Relaxed surfaces of K2UO4 (I4/mmm)

Miller indices refer to the conventional cell with roughly a = 4.3 Å, c = 13.2 Å. A slab's termination, or an adsorbate's site, needn't be the most stable one. Unless it was free, the lattice is the bulk crystal's, which may come from another functional.

A (001) slab (4 K, 8 O and 2 U atoms), relaxed in RPBE:
14
Lattice="4.4114 0 0 0 4.4114 0 0 0 26.5633" pbc="T T F"
K 0 0 7.821
O 2.206 2.206 7.914
O 2.206 0 9.845
O 0 2.206 9.845
U 2.206 2.206 9.853
O 2.206 2.206 11.805
K 0 0 11.937
K 2.206 2.206 14.626
O 0 0 14.759
U 0 0 16.71
O 2.206 0 16.718
O 0 2.206 16.718
O 0 0 18.649
K 2.206 2.206 18.743

A (001) slab with CO added as an adsorbate (1 C, 8 K, 17 O and 4 U atoms), relaxed in RPBE with the first 18 atoms held:
30
Lattice="4.4114 4.4114 0 -4.4114 4.4114 0 0 0 26.5633" pbc="T T F"
K 0 0 6.571
K 0 4.411 6.571
O -2.206 2.206 6.664
O 2.206 2.206 6.664
U -2.206 2.206 8.603
O 0 2.206 8.595
U 2.206 2.206 8.603
O -2.206 4.411 8.595
O 2.206 4.411 8.595
O 0 6.617 8.595
O -2.206 2.206 10.555
O 2.206 2.206 10.555
K 0 0 10.687
K 0 4.411 10.687
K -2.206 2.206 13.376
K 2.206 2.206 13.376
O 0 0 13.509
O 0 4.411 13.509
U -0.001 0 15.46
O -0.001 2.206 15.466
O -2.206 4.408 15.467
U 0.001 4.412 15.46
O 2.206 4.415 15.465
O 0 6.618 15.466
O -0.001 0.002 17.4
O 0.001 4.414 17.4
K -2.206 2.216 17.478
K -2.206 6.598 17.507
C 2.197 3.643 20.6
O 2.196 4.552 21.288

A (001) slab (8 K, 16 O and 4 U atoms), relaxed in RPBE with the first 18 atoms held:
28
Lattice="4.4114 4.4114 0 -4.4114 4.4114 0 0 0 26.5633" pbc="T T F"
K 0 0 6.571
K 0 4.411 6.571
O -2.206 2.206 6.664
O 2.206 2.206 6.664
U -2.206 2.206 8.603
O 0 2.206 8.595
U 2.206 2.206 8.603
O -2.206 4.411 8.595
O 2.206 4.411 8.595
O 0 6.617 8.595
O -2.206 2.206 10.555
O 2.206 2.206 10.555
K 0 0 10.687
K 0 4.411 10.687
K -2.206 2.206 13.376
K 2.206 2.206 13.376
O 0 0 13.509
O 0 4.411 13.509
O 0.004 2.205 15.468
O -2.206 4.413 15.467
U -0.001 4.411 15.46
O 2.205 4.41 15.466
U 4.411 4.411 15.459
O -0.005 6.617 15.465
O 0.001 4.411 17.401
O 4.406 4.41 17.399
K 2.205 2.206 17.483
K 2.199 6.612 17.504
